Relaxed structures from a DFT study of a free-standing 3.07 nm thick (100) film of NiSi (Pnma); 48 atomic layers, both faces Si-terminated and cut 0.87 Å above the next Ni layer

They can include metastable forms, forms that only their symmetry keeps from distorting, and reference structures, such as a clean host or a free molecule. Many lattices were held, and may come from another functional.

A film (24 Ni and 24 Si atoms), relaxed in PBEsol:
48
Lattice="3.3378 0 0 0 5.5713 0 0 0 45" pbc="T T F"
Si 2.503 3.285 7.628
Ni 2.503 1.088 8.418
Ni 0.834 4.563 8.506
Si 0.834 2.273 9.284
Si 2.503 5.1 10.048
Ni 2.503 1.734 10.961
Ni 0.834 3.798 11.029
Si 0.834 0.448 11.886
Si 2.503 3.256 12.622
Ni 2.503 1.038 13.502
Ni 0.834 4.524 13.606
Si 0.834 2.314 14.455
Si 2.503 5.101 15.188
Ni 2.503 1.74 16.058
Ni 0.834 3.831 16.151
Si 0.834 0.475 17.022
Si 2.503 3.258 17.741
Ni 2.503 1.049 18.619
Ni 0.834 4.527 18.706
Si 0.834 2.314 19.582
Si 2.503 5.098 20.299
Ni 2.503 1.738 21.177
Ni 0.834 3.832 21.268
Si 0.834 0.472 22.14
Si 2.503 3.258 22.86
Ni 2.503 1.047 23.732
Ni 0.834 4.523 23.823
Si 0.834 2.313 24.701
Si 2.503 5.1 25.418
Ni 2.503 1.741 26.294
Ni 0.834 3.834 26.381
Si 0.834 0.473 27.259
Si 2.503 3.261 27.978
Ni 2.503 1.046 28.849
Ni 0.834 4.526 28.942
Si 0.834 2.315 29.812
Si 2.503 5.099 30.545
Ni 2.503 1.739 31.394
Ni 0.834 3.823 31.498
Si 0.834 0.47 32.378
Si 2.503 3.234 33.114
Ni 2.503 1.012 33.971
Ni 0.834 4.519 34.039
Si 0.834 2.314 34.952
Si 2.503 5.059 35.716
Ni 2.503 1.777 36.494
Ni 0.834 3.874 36.582
Si 0.834 0.5 37.372

A film (24 Ni and 24 Si atoms), relaxed in r2SCAN:
48
Lattice="3.3378 0 0 0 5.5713 0 0 0 45" pbc="T T F"
Si 2.503 3.271 7.612
Ni 2.503 1.1 8.425
Ni 0.834 4.546 8.493
Si 0.834 2.291 9.265
Si 2.503 5.113 10.046
Ni 2.503 1.731 10.967
Ni 0.834 3.807 11.02
Si 0.834 0.441 11.882
Si 2.503 3.246 12.626
Ni 2.503 1.044 13.511
Ni 0.834 4.52 13.601
Si 0.834 2.323 14.449
Si 2.503 5.108 15.191
Ni 2.503 1.732 16.067
Ni 0.834 3.835 16.147
Si 0.834 0.463 17.021
Si 2.503 3.248 17.747
Ni 2.503 1.053 18.626
Ni 0.834 4.519 18.702
Si 0.834 2.323 19.582
Si 2.503 5.108 20.306
Ni 2.503 1.733 21.183
Ni 0.834 3.838 21.264
Si 0.834 0.463 22.135
Si 2.503 3.249 22.865
Ni 2.503 1.053 23.736
Ni 0.834 4.519 23.817
Si 0.834 2.322 24.694
Si 2.503 5.109 25.418
Ni 2.503 1.734 26.298
Ni 0.834 3.838 26.374
Si 0.834 0.463 27.253
Si 2.503 3.248 27.979
Ni 2.503 1.049 28.853
Ni 0.834 4.518 28.933
Si 0.834 2.322 29.809
Si 2.503 5.108 30.551
Ni 2.503 1.734 31.399
Ni 0.834 3.829 31.489
Si 0.834 0.461 32.374
Si 2.503 3.226 33.118
Ni 2.503 1.022 33.98
Ni 0.834 4.516 34.033
Si 0.834 2.327 34.954
Si 2.503 5.077 35.735
Ni 2.503 1.76 36.507
Ni 0.834 3.886 36.575
Si 0.834 0.486 37.388
